Relaxed structures from a DFT study of the reaction N-BCl2* + N2H4 → N-BCl(NHNH2)* + HCl (co-reactant's ligand exchange; following N-H* + BCl3 → N-BCl2* + HCl; the grafted B is bonded to one NH of the surface) on β-Si3N4(0001) with 6.0 NH2 and 6.0 NH per nm²

They can include metastable forms and reference structures, such as a clean host or a free molecule. Learned potentials proposed many of the starting structures, and made any amorphous part.

A slab (BCl2H48N71Si45), relaxed in r2SCAN+rVV10 with the first 60 atoms held:
167
Lattice="13.1581 0 0 -6.5791 11.3953 0 0 0 25" pbc="T T F"
H 10.907 0.976 6
H 6.859 1.361 6
H 1.971 1.461 6
H 4.328 4.775 6
H 0.28 5.159 6
H 8.55 5.26 6
H -2.251 8.573 6
H 6.859 8.958 6
H 1.971 9.058 6
H 4.546 1.866 6.36
H -0.657 2.727 6.36
H 9.268 3.005 6.359
H -2.033 5.664 6.36
H 5.922 6.525 6.36
H 2.69 6.803 6.359
H 4.546 9.463 6.36
H -0.657 10.323 6.36
H -3.89 10.602 6.359
N 8.772 0 7.197
Si 10.487 0.212 7.197
Si 7.731 1.378 7.197
Si 1.52 2.207 7.197
N -0.203 2.392 7.197
N 4.609 2.426 7.197
N 8.752 2.779 7.197
N 2.193 3.798 7.197
Si 3.908 4.011 7.197
Si 1.152 5.177 7.197
Si 8.099 6.006 7.197
N -1.97 6.225 7.197
N 6.376 6.19 7.197
N 2.173 6.577 7.197
N -4.386 7.597 7.197
Si -2.672 7.809 7.197
Si 7.731 8.975 7.197
Si 1.52 9.804 7.197
N -0.203 9.989 7.197
N 4.609 10.023 7.197
N -4.406 10.375 7.197
N 4.386 0 8.649
N 10.985 1.02 8.649
N 1.97 1.372 8.649
N 6.782 1.406 8.649
Si 5.059 1.591 8.649
Si -1.152 2.42 8.649
Si 9.251 3.586 8.649
N -2.193 3.798 8.649
N 4.406 4.818 8.649
N 0.203 5.205 8.649
N 8.549 5.171 8.649
Si -1.52 5.39 8.649
Si 5.427 6.218 8.649
Si 2.672 7.384 8.649
N 4.386 7.597 8.649
N -2.173 8.617 8.649
N 1.97 8.969 8.649
N 6.782 9.003 8.649
Si 5.059 9.188 8.649
Si -1.152 10.017 8.649
Si -3.908 11.183 8.649
Si 10.491 0.199 10.096
Si 7.737 1.383 10.098
Si 1.505 2.21 10.102
N -0.221 2.396 10.096
N 4.616 2.412 10.095
N 8.758 2.791 10.1
N 2.192 3.799 10.128
Si 3.913 3.998 10.102
Si 1.159 5.189 10.103
Si 8.086 6.01 10.1
N -1.962 6.212 10.097
N 6.361 6.188 10.095
N 2.181 6.591 10.095
N -4.387 7.599 10.123
Si -2.668 7.799 10.103
Si 7.738 8.988 10.101
Si 1.509 9.802 10.103
N -0.218 9.99 10.101
N 4.619 10.011 10.095
N -4.402 10.391 10.095
N 2.194 11.393 10.117
N 10.983 1.01 11.546
N 6.792 1.398 11.546
N 4.377 0.001 11.649
N 1.948 1.38 11.556
Si 5.074 1.585 11.557
Si -1.164 2.411 11.558
Si 9.24 3.609 11.555
N 4.409 4.798 11.556
N 0.217 5.217 11.558
N 8.541 5.188 11.555
Si -1.502 5.388 11.558
Si 5.416 6.2 11.556
Si 2.671 7.401 11.556
N 4.39 7.594 11.649
N -2.183 8.604 11.557
N 1.967 8.978 11.558
N 6.796 9.014 11.555
Si 5.078 9.18 11.554
Si -1.172 10.007 11.555
Si -3.92 11.202 11.555
N 10.96 3.801 11.661
N -0.159 2.418 12.941
N 4.577 2.455 12.941
N 8.694 2.75 12.935
N 6.42 6.204 12.94
N -2.004 6.261 12.939
N 2.185 6.523 12.943
N -0.157 9.997 12.928
N 4.577 10.053 12.935
N -4.419 10.328 12.939
Si 10.472 0.217 12.997
Si 7.713 1.356 13.015
Si 1.538 2.21 13.022
Si 3.901 4.023 13.025
Si 1.146 5.162 13.024
Si 8.114 6.014 13.017
Si -2.685 7.825 13.023
Si 7.716 8.96 13.023
Si 1.535 9.807 13.025
N 8.769 0.005 13.123
N 2.195 3.798 13.179
N -4.389 7.601 13.17
H 4.185 1.83 13.643
H -0.495 3.085 13.635
H 2.963 6.435 13.599
H 6.079 6.881 13.621
H 4.186 9.426 13.637
H -3.68 10.33 13.638
H -2.349 5.627 13.655
H 9.212 3.023 13.758
H -0.678 10.116 13.787
N 2.095 1.381 14.433
N 4.322 4.934 14.424
N 0.152 5.097 14.438
H 1.928 8.003 14.372
N 6.728 8.87 14.431
N 10.998 0.888 14.514
H 12.003 1.021 14.545
N 6.891 1.403 14.542
N 8.649 5.19 14.453
N -2.255 8.693 14.455
N 2.037 9.01 14.457
H 1.755 0.445 14.596
H 5.282 5.187 14.594
H -0.456 5.887 14.601
H 6.044 9.585 14.624
H 6.311 2.226 14.664
H 6.304 0.605 14.757
H 10.579 1.76 14.815
H 8.112 4.389 14.753
H -1.321 8.63 14.84
H 8.781 5.815 15.237
H -2.916 8.58 15.211
H 2.067 1.932 15.28
H 3.823 4.729 15.276
H 0.676 4.891 15.279
H 7.17 8.539 15.275
H 8.292 0.197 15.602
H 3.29 11.215 15.628
B 1.992 9.443 15.85
N 2.382 10.964 16.074
Cl 0.212 9.366 16.644
Cl 3.143 8.424 16.931
N 9.039 0.045 17.443
H 1.533 11.257 17.825
H 3.062 10.764 17.91

A slab (BCl2H48N71Si45), relaxed in r2SCAN+rVV10 with the first 60 atoms held:
167
Lattice="13.1581 0 0 -6.5791 11.3953 0 0 0 25" pbc="T T F"
H 10.907 0.976 6
H 6.859 1.361 6
H 1.971 1.461 6
H 4.328 4.775 6
H 0.28 5.159 6
H 8.55 5.26 6
H -2.251 8.573 6
H 6.859 8.958 6
H 1.971 9.058 6
H 4.546 1.866 6.36
H -0.657 2.727 6.36
H 9.268 3.005 6.359
H -2.033 5.664 6.36
H 5.922 6.525 6.36
H 2.69 6.803 6.359
H 4.546 9.463 6.36
H -0.657 10.323 6.36
H -3.89 10.602 6.359
N 8.772 0 7.197
Si 10.487 0.212 7.197
Si 7.731 1.378 7.197
Si 1.52 2.207 7.197
N -0.203 2.392 7.197
N 4.609 2.426 7.197
N 8.752 2.779 7.197
N 2.193 3.798 7.197
Si 3.908 4.011 7.197
Si 1.152 5.177 7.197
Si 8.099 6.006 7.197
N -1.97 6.225 7.197
N 6.376 6.19 7.197
N 2.173 6.577 7.197
N -4.386 7.597 7.197
Si -2.672 7.809 7.197
Si 7.731 8.975 7.197
Si 1.52 9.804 7.197
N -0.203 9.989 7.197
N 4.609 10.023 7.197
N -4.406 10.375 7.197
N 4.386 0 8.649
N 10.985 1.02 8.649
N 1.97 1.372 8.649
N 6.782 1.406 8.649
Si 5.059 1.591 8.649
Si -1.152 2.42 8.649
Si 9.251 3.586 8.649
N -2.193 3.798 8.649
N 4.406 4.818 8.649
N 0.203 5.205 8.649
N 8.549 5.171 8.649
Si -1.52 5.39 8.649
Si 5.427 6.218 8.649
Si 2.672 7.384 8.649
N 4.386 7.597 8.649
N -2.173 8.617 8.649
N 1.97 8.969 8.649
N 6.782 9.003 8.649
Si 5.059 9.188 8.649
Si -1.152 10.017 8.649
Si -3.908 11.183 8.649
Si 10.49 0.201 10.1
Si 7.734 1.385 10.107
Si 1.504 2.207 10.103
N -0.221 2.39 10.097
N 4.62 2.411 10.097
N 8.761 2.788 10.094
N 2.193 3.797 10.129
Si 3.915 3.996 10.102
Si 1.161 5.188 10.102
Si 8.085 6.011 10.1
N -1.962 6.214 10.094
N 6.36 6.19 10.095
N 2.181 6.593 10.094
N -4.388 7.6 10.126
Si -2.667 7.799 10.102
Si 7.737 8.989 10.1
Si 1.505 9.801 10.108
N -0.22 9.988 10.098
N 4.617 10.012 10.094
N -4.401 10.391 10.094
N 2.192 11.392 10.134
Si 9.251 3.609 11.542
N 4.38 0.001 11.648
N 10.981 1.006 11.555
N 1.944 1.374 11.559
N 6.798 1.407 11.563
Si 5.081 1.585 11.56
Si -1.166 2.41 11.558
N -2.189 3.804 11.644
N 4.411 4.798 11.556
N 0.219 5.221 11.556
N 8.542 5.184 11.551
Si -1.499 5.389 11.552
Si 5.414 6.203 11.555
Si 2.67 7.401 11.554
N 4.388 7.599 11.649
N -2.175 8.6 11.556
N 1.949 8.975 11.57
N 6.794 9.017 11.555
Si 5.075 9.186 11.553
Si -1.171 10.006 11.555
Si -3.916 11.199 11.557
N -0.162 2.428 12.945
N 4.563 2.45 12.94
N 8.737 2.736 12.908
N 6.421 6.21 12.934
N -2.009 6.254 12.934
N 2.201 6.504 12.933
N -0.168 10.014 12.933
N 4.554 10.057 12.933
N -4.405 10.316 12.937
Si 10.455 0.23 13.015
Si 1.537 2.208 13.023
Si 3.898 4.022 13.022
Si 1.146 5.158 13.02
Si 8.114 6.005 13.016
Si -2.678 7.824 13.024
Si 7.728 8.95 13.013
Si 1.521 9.807 13.04
Si 7.714 1.381 13.05
N 8.755 0.005 13.207
N 2.192 3.795 13.179
N 8.775 7.589 13.177
H 4.141 1.821 13.623
H -0.481 3.128 13.616
H -2.356 5.618 13.647
H 2.984 6.404 13.583
H 6.077 6.873 13.628
H 4.144 9.417 13.611
H -3.646 10.273 13.616
H 9.193 3.067 13.747
H -0.602 10.495 13.712
H 1.888 7.911 14.221
N 2.099 1.374 14.425
N 4.324 4.936 14.419
N 0.149 5.108 14.432
N 8.624 5.162 14.45
N -2.267 8.711 14.439
N 2.005 8.904 14.425
N 6.713 8.894 14.415
N 11.003 0.932 14.509
H 11.971 1.237 14.452
N 6.874 1.513 14.532
H 6.074 9.673 14.494
H 1.802 0.419 14.561
H 6.066 2.117 14.565
H 5.294 5.148 14.593
H -0.466 5.899 14.565
H 8.066 4.366 14.732
H -1.303 8.85 14.705
H 10.465 1.719 14.85
H 6.765 0.712 15.139
H 8.742 5.78 15.242
H 2.054 1.903 15.285
H 3.828 4.716 15.27
H 0.683 4.953 15.278
H -2.813 8.476 15.257
H 7.206 8.74 15.285
H 2.754 11.126 15.701
B 1.853 9.185 15.841
H 4.701 10.642 15.769
H 4.331 9.045 16.028
N 2.857 10.333 16.349
Cl 0.174 9.993 16.397
N 4.259 9.983 16.414
Cl 2.154 7.686 16.899
H 2.565 10.646 17.272

A slab (BCl2H48N71Si45), relaxed in r2SCAN+rVV10 with the first 60 atoms held:
167
Lattice="13.1581 0 0 -6.5791 11.3953 0 0 0 25" pbc="T T F"
H 10.907 0.976 6
H 6.859 1.361 6
H 1.971 1.461 6
H 4.328 4.775 6
H 0.28 5.159 6
H 8.55 5.26 6
H -2.251 8.573 6
H 6.859 8.958 6
H 1.971 9.058 6
H 4.546 1.866 6.36
H -0.657 2.727 6.36
H 9.268 3.005 6.359
H -2.033 5.664 6.36
H 5.922 6.525 6.36
H 2.69 6.803 6.359
H 4.546 9.463 6.36
H -0.657 10.323 6.36
H -3.89 10.602 6.359
N 8.772 0 7.197
Si 10.487 0.212 7.197
Si 7.731 1.378 7.197
Si 1.52 2.207 7.197
N -0.203 2.392 7.197
N 4.609 2.426 7.197
N 8.752 2.779 7.197
N 2.193 3.798 7.197
Si 3.908 4.011 7.197
Si 1.152 5.177 7.197
Si 8.099 6.006 7.197
N -1.97 6.225 7.197
N 6.376 6.19 7.197
N 2.173 6.577 7.197
N -4.386 7.597 7.197
Si -2.672 7.809 7.197
Si 7.731 8.975 7.197
Si 1.52 9.804 7.197
N -0.203 9.989 7.197
N 4.609 10.023 7.197
N -4.406 10.375 7.197
N 4.386 0 8.649
N 10.985 1.02 8.649
N 1.97 1.372 8.649
N 6.782 1.406 8.649
Si 5.059 1.591 8.649
Si -1.152 2.42 8.649
Si 9.251 3.586 8.649
N -2.193 3.798 8.649
N 4.406 4.818 8.649
N 0.203 5.205 8.649
N 8.549 5.171 8.649
Si -1.52 5.39 8.649
Si 5.427 6.218 8.649
Si 2.672 7.384 8.649
N 4.386 7.597 8.649
N -2.173 8.617 8.649
N 1.97 8.969 8.649
N 6.782 9.003 8.649
Si 5.059 9.188 8.649
Si -1.152 10.017 8.649
Si -3.908 11.183 8.649
Si 10.488 0.2 10.102
Si 7.737 1.389 10.105
Si 1.507 2.207 10.104
N -0.219 2.395 10.098
N 4.617 2.412 10.098
N 8.76 2.791 10.095
N 2.193 3.799 10.137
Si 3.916 3.997 10.103
Si 1.157 5.186 10.103
Si 8.088 6.006 10.102
N -1.96 6.21 10.098
N 6.362 6.186 10.093
N 2.182 6.585 10.083
N -4.385 7.597 10.129
Si -2.663 7.798 10.105
Si 7.74 8.987 10.102
Si 1.502 9.803 10.101
N -0.222 9.99 10.094
N 4.619 10.011 10.095
N -4.399 10.39 10.095
N 2.19 11.393 10.129
Si 2.684 7.406 11.522
N 1.946 8.966 11.55
N 4.382 0.002 11.648
N 10.981 1.002 11.557
N 1.951 1.378 11.56
N 6.798 1.422 11.56
Si 5.08 1.585 11.561
Si -1.173 2.405 11.551
Si 9.24 3.598 11.559
N 4.415 4.797 11.561
N 0.216 5.221 11.567
N 8.531 5.175 11.557
Si -1.507 5.385 11.562
Si 5.423 6.204 11.555
N 4.397 7.598 11.636
N -2.166 8.598 11.559
N 6.798 9.017 11.557
Si 5.081 9.188 11.555
Si -1.164 10.008 11.559
Si -3.914 11.198 11.559
N 10.961 3.798 11.654
N -0.157 2.41 12.928
N 4.569 2.451 12.947
N 8.746 2.723 12.941
N 6.419 6.215 12.944
N 2.238 6.473 12.884
N -0.156 10.03 12.93
N 4.564 10.048 12.937
N -4.408 10.325 12.943
Si 10.476 0.224 13.026
Si 7.718 1.357 13.035
Si 1.534 2.195 13.03
Si 3.898 4.015 13.02
Si 1.165 5.152 13.02
Si 8.116 6.008 13.02
N -2.017 6.246 12.951
Si -2.679 7.83 13.028
Si 7.722 8.961 13.024
Si 1.535 9.813 13.021
N 2.191 3.782 13.195
N -4.386 7.596 13.177
N 2.195 11.393 13.185
H 3.036 6.364 13.51
H 4.176 1.812 13.637
H 9.488 2.702 13.639
H -2.485 5.62 13.608
H 6.097 6.918 13.61
H 4.175 9.422 13.639
H -3.648 10.274 13.621
H -0.514 10.667 13.64
H -0.633 2.825 13.719
H 1.868 7.857 13.94
N 2.018 8.804 14.31
N 10.935 1.108 14.446
N 6.738 1.278 14.442
N 2.07 1.371 14.444
N 4.323 4.935 14.442
N 8.685 5.177 14.426
H -0.52 5.929 14.435
N -2.254 8.732 14.43
N 6.72 8.866 14.427
H 5.311 5.136 14.536
N 0.331 5.379 14.534
H 1.789 0.413 14.589
H 11.927 1.105 14.647
H 8.36 4.233 14.577
H -1.283 8.93 14.632
H 6.031 9.583 14.601
H 6.083 2.012 14.656
H 0.122 4.548 15.072
H 10.441 0.748 15.257
H 7.142 0.858 15.266
H 2.072 1.904 15.301
H 3.968 4.502 15.287
H 8.648 5.72 15.277
H -2.735 8.455 15.274
H 7.195 8.603 15.279
H 1.476 6.65 15.714
B 2.038 8.785 15.75
H 3.085 6.892 15.778
N 2.206 7.238 16.172
Cl 0.466 9.378 16.648
Cl 3.519 9.667 16.559
N 2.222 6.89 17.579
H 1.333 7.246 17.928
H 2.915 7.522 17.98

A slab (BCl2H48N71Si45), relaxed in r2SCAN+rVV10 with the first 60 atoms held:
167
Lattice="13.1581 0 0 -6.5791 11.3953 0 0 0 25" pbc="T T F"
H 10.907 0.976 6
H 6.859 1.361 6
H 1.971 1.461 6
H 4.328 4.775 6
H 0.28 5.159 6
H 8.55 5.26 6
H -2.251 8.573 6
H 6.859 8.958 6
H 1.971 9.058 6
H 4.546 1.866 6.36
H -0.657 2.727 6.36
H 9.268 3.005 6.359
H -2.033 5.664 6.36
H 5.922 6.525 6.36
H 2.69 6.803 6.359
H 4.546 9.463 6.36
H -0.657 10.323 6.36
H -3.89 10.602 6.359
N 8.772 0 7.197
Si 10.487 0.212 7.197
Si 7.731 1.378 7.197
Si 1.52 2.207 7.197
N -0.203 2.392 7.197
N 4.609 2.426 7.197
N 8.752 2.779 7.197
N 2.193 3.798 7.197
Si 3.908 4.011 7.197
Si 1.152 5.177 7.197
Si 8.099 6.006 7.197
N -1.97 6.225 7.197
N 6.376 6.19 7.197
N 2.173 6.577 7.197
N -4.386 7.597 7.197
Si -2.672 7.809 7.197
Si 7.731 8.975 7.197
Si 1.52 9.804 7.197
N -0.203 9.989 7.197
N 4.609 10.023 7.197
N -4.406 10.375 7.197
N 4.386 0 8.649
N 10.985 1.02 8.649
N 1.97 1.372 8.649
N 6.782 1.406 8.649
Si 5.059 1.591 8.649
Si -1.152 2.42 8.649
Si 9.251 3.586 8.649
N -2.193 3.798 8.649
N 4.406 4.818 8.649
N 0.203 5.205 8.649
N 8.549 5.171 8.649
Si -1.52 5.39 8.649
Si 5.427 6.218 8.649
Si 2.672 7.384 8.649
N 4.386 7.597 8.649
N -2.173 8.617 8.649
N 1.97 8.969 8.649
N 6.782 9.003 8.649
Si 5.059 9.188 8.649
Si -1.152 10.017 8.649
Si -3.908 11.183 8.649
Si 10.49 0.202 10.1
Si 7.736 1.386 10.103
Si 1.504 2.206 10.104
N -0.222 2.39 10.099
N 4.616 2.411 10.095
N 8.761 2.789 10.095
N 2.192 3.797 10.129
Si 3.913 3.996 10.102
Si 1.159 5.187 10.102
Si 8.086 6.01 10.101
N -1.963 6.213 10.095
N 6.36 6.19 10.095
N 2.179 6.591 10.093
N -4.385 7.599 10.13
Si -2.664 7.8 10.104
Si 7.741 8.989 10.1
Si 1.503 9.8 10.108
N -0.221 9.987 10.098
N 4.619 10.013 10.089
N -4.398 10.39 10.095
N 2.193 11.391 10.129
Si 9.246 3.607 11.548
Si 5.078 9.181 11.54
N 10.984 1.004 11.559
N 1.944 1.373 11.56
N 6.797 1.415 11.554
Si 5.079 1.587 11.558
Si -1.165 2.408 11.563
N 4.409 4.798 11.555
N 0.213 5.216 11.555
N 8.537 5.184 11.555
Si -1.505 5.388 11.555
Si 5.412 6.202 11.554
Si 2.665 7.4 11.553
N 4.385 7.597 11.645
N -2.17 8.599 11.561
N 1.942 8.97 11.569
N 6.796 9.014 11.555
Si -1.163 10.005 11.563
Si -3.911 11.199 11.558
N 4.386 0.001 11.651
N -2.193 3.801 11.652
N 4.566 2.456 12.935
N 8.732 2.733 12.919
N 6.421 6.218 12.934
N -2.02 6.253 12.935
N 2.194 6.498 12.928
N -0.164 10.013 12.949
N 4.555 10.048 12.915
N -4.403 10.318 12.937
Si 10.453 0.217 13.009
Si 7.707 1.37 13.034
Si 1.534 2.202 13.028
N -0.168 2.411 12.954
Si 3.893 4.021 13.02
Si 1.14 5.152 13.019
Si 8.114 6.008 13.019
Si -2.678 7.827 13.029
Si 7.726 8.956 13.016
Si 1.529 9.809 13.044
N 8.757 0.006 13.175
N 2.187 3.791 13.18
N 8.771 7.595 13.192
H 4.107 9.387 13.547
H 4.17 1.823 13.629
H -0.49 3.103 13.632
H -2.379 5.616 13.643
H 2.973 6.406 13.583
H 6.062 6.862 13.635
H -3.646 10.275 13.62
H -0.526 10.657 13.65
H 9.293 2.968 13.726
H 1.886 7.915 14.221
N 6.756 1.348 14.447
N 2.101 1.376 14.432
N 4.322 4.936 14.417
N 0.142 5.103 14.43
N 8.632 5.166 14.447
N -2.247 8.718 14.441
N 2.062 8.902 14.404
N 6.714 8.948 14.437
N 10.973 0.845 14.549
H 6.172 9.801 14.518
H 1.806 0.423 14.583
H 11.928 1.186 14.564
H 6.049 2.038 14.634
H 5.294 5.13 14.601
H -0.477 5.893 14.556
H -1.272 8.908 14.62
H 8.124 4.324 14.683
H 10.375 1.532 14.99
H 7.078 0.838 15.256
H 2.071 1.915 15.286
H 3.806 4.746 15.264
H 0.679 4.96 15.276
H 8.686 5.768 15.259
H -2.719 8.425 15.285
H 7.256 8.809 15.282
H 3.982 10.628 15.531
H 4.482 9.061 15.65
B 2.33 9.157 15.812
N 3.818 9.73 16.048
Cl 1.226 10.433 16.689
Cl 2.311 7.545 16.806
N 4.267 9.975 17.408
H 3.623 10.684 17.753
H 4.002 9.129 17.912

A slab (BCl2H44N69Si45), relaxed in r2SCAN+rVV10 with the first 60 atoms held:
161
Lattice="13.1581 0 0 -6.5791 11.3953 0 0 0 25" pbc="T T F"
H 10.907 0.976 6
H 6.859 1.361 6
H 1.971 1.461 6
H 4.328 4.775 6
H 0.28 5.159 6
H 8.55 5.26 6
H -2.251 8.573 6
H 6.859 8.958 6
H 1.971 9.058 6
H 4.546 1.866 6.36
H -0.657 2.727 6.36
H 9.268 3.005 6.359
H -2.033 5.664 6.36
H 5.922 6.525 6.36
H 2.69 6.803 6.359
H 4.546 9.463 6.36
H -0.657 10.323 6.36
H -3.89 10.602 6.359
N 8.772 0 7.197
Si 10.487 0.212 7.197
Si 7.731 1.378 7.197
Si 1.52 2.207 7.197
N -0.203 2.392 7.197
N 4.609 2.426 7.197
N 8.752 2.779 7.197
N 2.193 3.798 7.197
Si 3.908 4.011 7.197
Si 1.152 5.177 7.197
Si 8.099 6.006 7.197
N -1.97 6.225 7.197
N 6.376 6.19 7.197
N 2.173 6.577 7.197
N -4.386 7.597 7.197
Si -2.672 7.809 7.197
Si 7.731 8.975 7.197
Si 1.52 9.804 7.197
N -0.203 9.989 7.197
N 4.609 10.023 7.197
N -4.406 10.375 7.197
N 4.386 0 8.649
N 10.985 1.02 8.649
N 1.97 1.372 8.649
N 6.782 1.406 8.649
Si 5.059 1.591 8.649
Si -1.152 2.42 8.649
Si 9.251 3.586 8.649
N -2.193 3.798 8.649
N 4.406 4.818 8.649
N 0.203 5.205 8.649
N 8.549 5.171 8.649
Si -1.52 5.39 8.649
Si 5.427 6.218 8.649
Si 2.672 7.384 8.649
N 4.386 7.597 8.649
N -2.173 8.617 8.649
N 1.97 8.969 8.649
N 6.782 9.003 8.649
Si 5.059 9.188 8.649
Si -1.152 10.017 8.649
Si -3.908 11.183 8.649
Si 10.492 0.202 10.103
Si 7.738 1.391 10.103
Si 1.505 2.208 10.103
N -0.22 2.392 10.095
N 4.617 2.413 10.094
N 8.761 2.791 10.095
N 2.192 3.799 10.129
Si 3.914 3.998 10.101
Si 1.158 5.188 10.102
Si 8.087 6.007 10.102
N -1.961 6.212 10.095
N 6.361 6.19 10.094
N 2.181 6.59 10.094
N -4.386 7.598 10.13
Si -2.665 7.798 10.103
Si 7.739 8.987 10.102
Si 1.504 9.803 10.102
N -0.22 9.987 10.096
N 4.615 10.009 10.096
N -4.4 10.39 10.095
N 2.192 11.392 10.132
Si 2.675 7.397 11.549
N 4.381 0.003 11.644
N 10.989 1.001 11.558
N 1.95 1.379 11.557
N 6.796 1.422 11.556
Si 5.077 1.588 11.556
Si -1.163 2.408 11.559
Si 9.246 3.603 11.557
N -2.192 3.799 11.648
N 4.411 4.8 11.555
N 0.217 5.227 11.559
N 8.532 5.176 11.556
Si -1.506 5.387 11.558
Si 5.42 6.203 11.555
N 4.39 7.596 11.647
N -2.169 8.6 11.557
N 1.942 8.967 11.566
N 6.796 9.016 11.557
Si 5.079 9.184 11.554
Si -1.172 10.009 11.553
Si -3.916 11.202 11.557
N -0.156 2.424 12.938
N 4.57 2.452 12.939
N 8.751 2.729 12.938
N 6.425 6.217 12.936
N -2.02 6.253 12.937
N 2.206 6.509 12.942
N -0.169 10.037 12.936
N 4.558 10.053 12.932
N -4.409 10.325 12.938
Si 10.476 0.234 13.027
Si 7.717 1.373 13.027
Si 1.538 2.21 13.023
Si 3.903 4.019 13.02
Si 1.144 5.155 13.021
Si 8.119 6.007 13.022
Si -2.682 7.827 13.023
Si 7.724 8.962 13.022
Si 1.518 9.839 13.004
N 8.771 0.006 13.175
N 2.197 3.799 13.179
N -4.388 7.598 13.184
H 4.169 1.82 13.631
H 9.499 2.691 13.629
H -0.501 3.087 13.631
H -2.428 5.62 13.624
H 3.01 6.366 13.561
H 6.078 6.885 13.623
H -3.656 10.288 13.626
H -0.512 10.715 13.616
H 4.276 9.421 13.673
H 1.873 7.87 14.108
N 10.913 1.126 14.432
N 6.728 1.285 14.432
N 2.101 1.383 14.43
N 4.33 4.94 14.414
N 0.149 5.11 14.429
N 8.679 5.179 14.429
N -2.239 8.727 14.428
N 1.922 8.861 14.399
N 6.725 8.897 14.435
H -0.516 5.863 14.54
H 1.786 0.436 14.579
H 11.888 1.337 14.579
H 6.076 2.031 14.62
H 8.366 4.232 14.581
H 5.303 5.15 14.58
H -1.26 8.93 14.569
H 6.126 9.687 14.626
H 10.46 0.815 15.28
H 7.198 0.964 15.267
H 2.058 1.925 15.282
H 3.842 4.708 15.267
H 0.665 4.966 15.287
H 8.65 5.72 15.282
H -2.674 8.414 15.284
H 7.218 8.614 15.271
B 2.147 9.027 15.747
Cl 2.19 10.604 16.578
Cl 2.421 7.607 16.793

A slab (BClH47N71Si45), relaxed in r2SCAN+rVV10 with the first 60 atoms held:
165
Lattice="13.1581 0 0 -6.5791 11.3953 0 0 0 25" pbc="T T F"
H 10.907 0.976 6
H 6.859 1.361 6
H 1.971 1.461 6
H 4.328 4.775 6
H 0.28 5.159 6
H 8.55 5.26 6
H -2.251 8.573 6
H 6.859 8.958 6
H 1.971 9.058 6
H 4.546 1.866 6.36
H -0.657 2.727 6.36
H 9.268 3.005 6.359
H -2.033 5.664 6.36
H 5.922 6.525 6.36
H 2.69 6.803 6.359
H 4.546 9.463 6.36
H -0.657 10.323 6.36
H -3.89 10.602 6.359
N 8.772 0 7.197
Si 10.487 0.212 7.197
Si 7.731 1.378 7.197
Si 1.52 2.207 7.197
N -0.203 2.392 7.197
N 4.609 2.426 7.197
N 8.752 2.779 7.197
N 2.193 3.798 7.197
Si 3.908 4.011 7.197
Si 1.152 5.177 7.197
Si 8.099 6.006 7.197
N -1.97 6.225 7.197
N 6.376 6.19 7.197
N 2.173 6.577 7.197
N -4.386 7.597 7.197
Si -2.672 7.809 7.197
Si 7.731 8.975 7.197
Si 1.52 9.804 7.197
N -0.203 9.989 7.197
N 4.609 10.023 7.197
N -4.406 10.375 7.197
N 4.386 0 8.649
N 10.985 1.02 8.649
N 1.97 1.372 8.649
N 6.782 1.406 8.649
Si 5.059 1.591 8.649
Si -1.152 2.42 8.649
Si 9.251 3.586 8.649
N -2.193 3.798 8.649
N 4.406 4.818 8.649
N 0.203 5.205 8.649
N 8.549 5.171 8.649
Si -1.52 5.39 8.649
Si 5.427 6.218 8.649
Si 2.672 7.384 8.649
N 4.386 7.597 8.649
N -2.173 8.617 8.649
N 1.97 8.969 8.649
N 6.782 9.003 8.649
Si 5.059 9.188 8.649
Si -1.152 10.017 8.649
Si -3.908 11.183 8.649
Si 10.489 0.2 10.1
Si 7.738 1.39 10.102
Si 1.507 2.209 10.102
N -0.218 2.393 10.095
N 4.614 2.413 10.093
N 8.762 2.791 10.094
N 2.192 3.8 10.132
Si 3.913 3.998 10.101
Si 1.157 5.19 10.105
Si 8.086 6.007 10.102
N -1.96 6.21 10.097
N 6.361 6.19 10.095
N 2.18 6.591 10.092
N -4.385 7.597 10.131
Si -2.663 7.797 10.104
Si 7.739 8.987 10.102
Si 1.504 9.802 10.106
N -0.22 9.986 10.096
N 4.615 10.009 10.095
N -4.4 10.389 10.095
N 2.191 11.392 10.128
Si 2.671 7.402 11.547
N 4.382 0 11.643
N 10.984 1.002 11.553
N 1.95 1.377 11.556
N 6.794 1.424 11.551
Si 5.076 1.584 11.552
Si -1.168 2.404 11.55
Si 9.245 3.601 11.557
N 4.411 4.8 11.557
N 0.218 5.225 11.565
N 8.532 5.176 11.556
Si -1.503 5.385 11.561
Si 5.418 6.205 11.555
N 4.389 7.598 11.649
N -2.167 8.597 11.559
N 1.944 8.97 11.57
N 6.796 9.016 11.557
Si 5.077 9.185 11.555
Si -1.166 10.006 11.557
Si -3.914 11.199 11.556
N -2.193 3.797 11.653
N -0.156 2.405 12.929
N 4.561 2.447 12.933
N 8.747 2.73 12.938
N -2.025 6.245 12.945
N 6.421 6.216 12.939
N 2.204 6.503 12.925
N -0.165 10.031 12.938
N 4.561 10.056 12.934
N -4.408 10.324 12.94
Si 10.47 0.234 13.02
Si 7.713 1.37 13.024
Si 1.54 2.202 13.024
Si 3.899 4.014 13.016
Si 1.15 5.154 13.031
Si 8.116 6.007 13.02
Si -2.681 7.826 13.025
Si 7.723 8.961 13.021
Si 1.526 9.829 13.027
N 8.768 0.009 13.165
N 2.193 3.791 13.186
N 8.77 7.597 13.183
H 4.17 1.811 13.626
H 9.494 2.692 13.63
H -2.486 5.616 13.603
H 2.995 6.392 13.561
H 6.082 6.894 13.622
H -3.652 10.281 13.623
H -0.513 10.704 13.622
H -0.573 2.967 13.662
H 4.218 9.424 13.651
H 1.901 7.91 14.195
N 10.913 1.12 14.436
N 6.718 1.291 14.422
N 2.087 1.38 14.436
N 4.348 4.911 14.43
N 8.682 5.177 14.426
N -2.241 8.728 14.428
N 1.972 8.906 14.426
N 6.72 8.89 14.43
H 5.337 5.091 14.546
N 0.257 5.235 14.498
H -0.598 5.771 14.527
H 1.79 0.43 14.596
H 11.9 1.216 14.626
H 6.07 2.039 14.609
H 8.365 4.229 14.571
H -1.261 8.925 14.572
H 6.092 9.663 14.595
H 0.258 4.464 15.144
H 10.416 0.806 15.261
H 7.17 0.947 15.258
H 2.108 1.923 15.287
H 3.945 4.544 15.283
H 8.633 5.716 15.28
H -2.678 8.415 15.284
H 7.214 8.64 15.276
H 3.32 6.625 15.768
B 2.138 9.126 15.807
H 1.704 6.403 15.881
N 2.526 6.724 16.395
Cl 2.078 10.773 16.566
N 2.371 8.093 16.73
H 2.463 8.264 17.717
